Relaxed structures: Fd-3m ZnCr2O4(100) on F-43m GaAs(100)

1 cell of ZnCr2O4(100) on 2 of GaAs(100), with [01-1] along [001]; the film is strained by −3.1% and −4.2% in the plane and +4.4% along its normal. The learned potential PET-MAD placed the film on the substrate, for up to three pairs of terminations. DFT then relaxed up to 6 Å on each side of the interface, with the rest of the substrate held and the rest of the film rigid, and the same atoms of each slab alone.

The interface (16 As, 18 Cr, 16 Ga, 36 O and 9 Zn atoms), relaxed in r2SCAN+rVV10:
95
Lattice="3.9949 3.9949 0 -3.9949 3.9949 0 0 0 56" pbc="T T F"
Ga -3.994 3.994 6.973
As -0.006 2.286 7.068
As -0.003 5.702 7.068
Ga 1.994 1.995 8.576
Ga 1.993 5.991 8.575
As -2 3.992 10.023
As 1.999 3.991 10.022
Ga 0 0 11.431
Ga 0 3.995 11.431
As 0 1.998 12.843
As 0 5.992 12.843
Ga -1.998 1.998 14.256
Ga 1.998 1.998 14.256
As -1.998 3.995 15.668
As 1.997 3.995 15.668
Ga 0 0 17.081
Ga 0 3.995 17.081
As 0 1.998 18.493
As 0 5.992 18.493
Ga -1.998 1.998 19.905
Ga 1.998 1.998 19.905
As -1.998 3.995 21.318
As 1.997 3.995 21.318
Ga 0.004 4.003 22.719
Ga 3.984 3.986 22.743
As -0.013 2.016 24.111
As -0.016 5.976 24.141
Ga -1.997 2.143 25.552
Ga -2.037 5.946 25.567
As 2.144 4.045 26.847
As -2.323 4.018 27.072
Ga -0.079 4.167 27.888
O -0.165 5.806 28.899
Cr 2.344 2.973 29.088
O 0.473 2.954 29.264
Zn 1.05 5.975 30.285
O 0.434 0.703 31.047
O 2.314 2.614 31.083
Cr 0.345 2.647 31.173
Cr -1.69 4.701 31.338
O -1.634 2.729 31.375
O 0.297 4.608 31.477
Zn 3.37 3.725 32.309
O 0.265 2.67 33.216
O -1.638 4.583 33.249
Cr -1.68 2.631 33.41
Cr 0.328 4.619 33.413
O 2.28 4.684 33.58
O 0.359 6.581 33.571
Zn 1.297 1.661 34.484
O -1.738 2.587 35.411
O 0.388 4.676 35.411
Cr 2.321 4.63 35.559
Cr 0.323 6.627 35.558
O 0.259 0.589 35.705
O 2.385 2.678 35.705
Zn -0.677 3.632 36.65
O 2.361 4.555 37.587
O 0.284 6.703 37.586
Cr 0.323 0.635 37.736
Cr 2.32 2.633 37.736
O 0.363 2.558 37.885
O -1.713 4.705 37.886
Zn 1.321 5.628 38.823
O 0.388 0.681 39.767
O 2.256 2.587 39.767
Cr 0.323 2.632 39.913
Cr -1.674 4.63 39.915
O -1.61 2.678 40.061
O 0.259 4.584 40.061
Zn 3.318 3.632 41.005
O 0.284 2.708 41.942
O -1.634 4.555 41.943
Cr -1.675 2.632 42.092
Cr 0.323 4.63 42.092
O 2.282 4.705 42.242
O 0.363 6.553 42.241
Zn 1.379 1.69 43.172
O -1.754 2.575 44.141
O 0.381 4.686 44.121
O 0.293 0.567 44.337
Cr 2.314 4.615 44.279
Cr 0.298 6.609 44.255
O 2.409 2.71 44.438
Zn -0.741 3.728 45.374
Cr 0.445 0.718 46.229
O 2.467 4.619 46.273
O 0.312 6.766 46.452
O 0.33 2.596 46.575
O -1.736 4.813 46.637
Cr 2.377 2.72 46.773
Zn 1.692 5.914 47.512
Cr 0.211 2.906 48.517
O 1.928 3.224 48.566
O -1.399 2.546 49.005

The strained slab of Fd-3m ZnCr2O4(100) alone (18 Cr, 36 O and 9 Zn atoms), relaxed in r2SCAN+rVV10:
63
Lattice="3.9949 3.9949 0 -3.9949 3.9949 0 0 0 33.6" pbc="T T F"
O -0.141 6.341 6.819
O 0.697 2.888 7.24
Cr 2.416 3.199 7.34
Zn 1.008 5.975 8.199
O 0.426 0.714 9.028
Cr 0.35 2.656 9.119
O 2.322 2.653 9.168
O -1.64 2.733 9.322
Cr -1.701 4.701 9.306
O 0.276 4.628 9.42
Zn 3.412 3.771 10.342
O 0.258 2.687 11.19
O -1.644 4.596 11.214
Cr -1.678 2.645 11.375
Cr 0.324 4.632 11.376
O 2.271 4.705 11.562
O 0.366 6.588 11.554
Zn 1.296 1.681 12.457
O -1.739 2.602 13.384
O 0.387 4.69 13.385
Cr 2.321 4.644 13.532
Cr 0.323 6.641 13.531
O 0.259 0.604 13.678
O 2.384 2.692 13.678
Zn -0.678 3.646 14.623
O 2.36 4.569 15.56
O 0.284 6.717 15.56
Cr 0.323 0.649 15.709
Cr 2.32 2.647 15.709
O 0.362 2.572 15.859
O -1.714 4.72 15.859
Zn 1.321 5.643 16.796
O 0.387 0.695 17.741
O 2.256 2.602 17.74
Cr 0.323 2.646 17.887
Cr -1.674 4.644 17.888
O -1.611 2.692 18.034
O 0.259 4.599 18.034
Zn 3.317 3.646 18.979
O 0.284 2.722 19.916
O -1.635 4.569 19.916
Cr -1.675 2.647 20.065
Cr 0.323 4.644 20.065
O 2.281 4.72 20.215
O 0.362 6.567 20.215
Zn 1.378 1.705 21.145
O -1.754 2.589 22.115
O 0.38 4.7 22.095
Cr 0.298 6.623 22.228
O 0.292 0.582 22.31
Cr 2.313 4.629 22.253
O 2.409 2.724 22.412
Zn -0.741 3.742 23.347
Cr 0.444 0.732 24.202
O 2.467 4.634 24.246
O 0.312 6.78 24.426
O 0.329 2.61 24.549
O -1.736 4.828 24.61
Cr 2.376 2.734 24.746
Zn 1.692 5.929 25.486
Cr 0.211 2.92 26.49
O 1.927 3.238 26.54
O -1.399 2.561 26.978

The interface (16 As, 18 Cr, 16 Ga, 36 O and 9 Zn atoms), relaxed in r2SCAN+rVV10:
95
Lattice="3.9949 3.9949 0 -3.9949 3.9949 0 0 0 57.6" pbc="T T F"
As 0.002 5.972 7.189
Ga -1.498 5.989 8.974
Ga 1.494 5.989 8.981
As -1.999 3.994 10.3
As 1.998 3.991 10.302
Ga 0 0.022 11.734
Ga -0.001 3.974 11.733
As 0 1.998 13.148
As 0 5.992 13.148
Ga -1.998 1.998 14.561
Ga 1.998 1.998 14.561
As -1.998 3.995 15.973
As 1.997 3.995 15.973
Ga 0 0 17.386
Ga 0 3.995 17.386
As 0 1.998 18.798
As 0 5.992 18.798
Ga -1.998 1.998 20.211
Ga 1.998 1.998 20.211
As -1.998 3.995 21.623
As 1.997 3.995 21.623
Ga 0 0 23.035
Ga 0 3.995 23.035
As -0.017 2.017 24.453
As -0.029 6.003 24.464
Ga 1.961 1.973 25.896
Ga -2.018 2.128 25.865
As 2.001 4.072 27.143
As -2.07 4.05 27.465
Ga 0.139 4.056 28.656
Ga -0.245 0.297 28.809
O 0.299 5.368 30.009
As -0.065 2.232 30.158
O 2.764 3.582 30.284
Cr -1.456 5.831 30.519
Zn 1.551 4.714 31.399
O -1.484 5.514 32.364
O -3.302 3.676 32.478
Cr 0.561 1.594 32.622
Cr -1.43 3.531 32.633
O -1.409 1.597 32.825
O 0.551 3.592 32.781
Zn -0.405 6.643 33.636
O 0.516 1.661 34.597
O -1.376 3.577 34.579
Cr -1.439 1.601 34.782
Cr 0.574 3.625 34.756
O 2.519 3.641 34.934
O 0.603 5.577 34.935
Zn -2.437 4.611 35.842
O -1.482 1.548 36.772
O 0.606 3.675 36.772
Cr 2.557 3.61 36.918
Cr 0.56 5.608 36.919
O -3.48 3.546 37.066
O -1.392 5.672 37.066
Zn -0.438 2.61 38.01
O 2.633 3.571 38.947
O 0.485 5.647 38.947
Cr -3.435 3.61 39.096
Cr -1.437 5.607 39.096
O 0.636 1.574 39.246
O -1.512 3.65 39.246
Zn 1.559 4.609 40.183
O -3.389 3.675 41.128
O -1.482 5.544 41.128
Cr 0.56 1.613 41.275
Cr -1.438 3.61 41.274
O -1.391 1.677 41.421
O 0.515 3.546 41.422
Zn -0.438 6.605 42.366
O 0.485 1.653 43.303
O -1.362 3.571 43.303
Cr -1.437 1.612 43.452
Cr 0.56 3.61 43.452
O 2.483 3.65 43.602
O 0.636 5.569 43.602
Zn -2.486 4.557 44.534
O -1.493 1.553 45.484
O 0.632 3.667 45.489
Cr 2.576 3.634 45.621
Cr 0.55 5.617 45.624
O -1.434 5.695 45.715
O -3.523 3.542 45.807
Zn -0.334 2.497 46.722
Cr -1.56 5.569 47.628
O 0.405 5.591 47.567
O 2.606 3.482 47.89
O -1.423 3.673 47.878
O 0.613 1.392 48.05
Cr -3.42 3.462 48.055
Zn 1.343 4.603 49.012
Cr -1.069 3.126 49.713
O 1.258 6.554 49.78
O 0.433 3.633 50.34

The strained slab of Fd-3m ZnCr2O4(100) alone (18 Cr, 36 O and 9 Zn atoms), relaxed in r2SCAN+rVV10:
63
Lattice="3.9949 3.9949 0 -3.9949 3.9949 0 0 0 33.6" pbc="T T F"
O 0.369 5.629 6.866
O 1.309 2.548 7.359
Cr -0.898 6.49 7.652
Zn 1.38 4.572 8.009
O -3.427 3.741 8.921
Cr 0.612 1.753 9.083
O -1.415 1.707 9.263
Cr -1.539 3.657 9.301
O -1.436 5.613 9.264
O 0.411 3.658 9.479
Zn -0.324 6.79 10.384
O 0.458 1.668 11.158
O -1.468 3.582 11.213
Cr -1.468 1.624 11.335
Cr 0.499 3.632 11.399
O 2.454 3.686 11.559
O 0.588 5.592 11.567
Zn -2.497 4.688 12.456
O -1.507 1.582 13.386
O 0.581 3.708 13.386
Cr 2.533 3.644 13.532
Cr 0.535 5.642 13.534
O -3.505 3.58 13.68
O -1.416 5.705 13.68
Zn -0.463 2.643 14.624
O 2.608 3.605 15.561
O 0.46 5.681 15.562
Cr -3.46 3.643 15.71
Cr -1.462 5.641 15.711
O 0.611 1.607 15.861
O -1.537 3.683 15.86
Zn 1.534 4.642 16.797
O -3.414 3.708 17.742
O -1.507 5.577 17.742
Cr 0.535 1.647 17.889
Cr -1.463 3.644 17.888
O -1.416 1.71 18.035
O 0.49 3.58 18.036
Zn -0.463 6.638 18.98
O 0.46 1.686 19.918
O -1.387 3.605 19.917
Cr -1.462 1.646 20.067
Cr 0.535 3.643 20.066
O 2.458 3.683 20.216
O 0.611 5.602 20.216
Zn -2.511 4.591 21.148
O -1.518 1.587 22.098
O 0.607 3.7 22.103
Cr 2.551 3.668 22.236
Cr 0.525 5.651 22.238
O -1.459 5.729 22.329
O -3.548 3.575 22.421
Zn -0.359 2.53 23.336
Cr -1.584 5.603 24.242
O 0.38 5.624 24.181
O 2.582 3.515 24.504
O -1.448 3.707 24.492
O 0.588 1.425 24.664
Cr -3.445 3.496 24.669
Zn 1.318 4.637 25.626
Cr -1.094 3.159 26.327
O 1.233 6.588 26.394
O 0.408 3.667 26.954

The interface (16 As, 18 Cr, 16 Ga, 36 O and 9 Zn atoms), relaxed in r2SCAN+rVV10:
95
Lattice="3.9949 3.9949 0 -3.9949 3.9949 0 0 0 56" pbc="T T F"
Ga -3.994 3.994 6.801
As -0.006 2.286 6.896
As -0.003 5.702 6.896
Ga 1.994 1.995 8.404
Ga 1.993 5.991 8.403
As -2 3.992 9.851
As 1.999 3.991 9.85
Ga 0 0 11.259
Ga 0 3.995 11.259
As 0 1.998 12.671
As 0 5.992 12.671
Ga -1.998 1.998 14.084
Ga 1.998 1.998 14.084
As -1.998 3.995 15.496
As 1.997 3.995 15.496
Ga 0 0 16.909
Ga 0 3.995 16.909
As 0 1.998 18.321
As 0 5.992 18.321
Ga -1.998 1.998 19.733
Ga 1.998 1.998 19.733
As -1.998 3.995 21.146
As 1.997 3.995 21.146
Ga 0.01 0.024 22.582
Ga -0.002 3.989 22.552
As 0.007 5.981 23.943
As 0.024 2.031 23.996
Ga 2.056 2.065 25.427
Ga 1.984 5.863 25.382
As -2.121 3.961 26.74
As 2.367 4.016 26.913
Ga 0.118 3.783 27.648
O 0.504 2.313 28.971
Cr -2.333 4.919 29.07
O -0.519 4.823 29.193
Zn 0.256 3.554 30.442
O -2.819 4.544 31.113
O -0.744 6.72 31.313
Cr 3.255 4.585 31.505
Cr 1.139 6.615 31.468
O -0.871 2.554 31.637
O 1.295 4.652 31.621
Zn -1.791 5.59 32.437
O 3.169 4.652 33.43
O 1.256 6.561 33.433
Cr -0.793 2.619 33.596
Cr 1.21 4.594 33.597
O 1.16 2.635 33.749
O -0.743 4.571 33.75
Zn 0.211 7.591 34.68
O -0.745 2.668 35.595
O 1.161 4.537 35.595
Cr 1.206 2.603 35.742
Cr -0.791 4.601 35.743
O -2.743 4.665 35.889
O -0.837 6.534 35.889
Zn 2.206 5.598 36.833
O 1.282 2.564 37.77
O -0.866 4.641 37.771
Cr -2.789 4.601 37.92
Cr -0.791 6.598 37.919
O 3.279 4.562 38.07
O 1.131 6.638 38.069
Zn 0.207 3.602 39.007
O -2.834 4.537 39.951
O -0.745 6.663 39.951
Cr 3.204 4.601 40.099
Cr 1.206 6.598 40.097
O -0.837 2.539 40.245
O 1.252 4.665 40.245
Zn -1.789 5.598 41.189
O 3.129 4.641 42.127
O 1.282 6.559 42.126
Cr -0.791 2.603 42.275
Cr 1.206 4.601 42.276
O 1.131 2.643 42.425
O -0.716 4.562 42.425
Zn 0.158 7.545 43.357
O -0.719 2.66 44.312
O 1.151 4.542 44.307
Cr 1.225 2.627 44.445
Cr -0.802 4.611 44.447
O -2.785 4.689 44.538
O -0.88 6.53 44.63
Zn 2.309 5.485 45.545
O -0.946 4.584 46.39
Cr -2.911 4.563 46.451
O 1.255 2.475 46.714
O 1.22 6.661 46.701
O 3.257 4.38 46.873
Cr -0.777 6.451 46.878
Zn -0.008 3.597 47.835
Cr 1.574 6.114 48.536
O -0.093 5.548 48.604
O -0.918 2.626 49.163
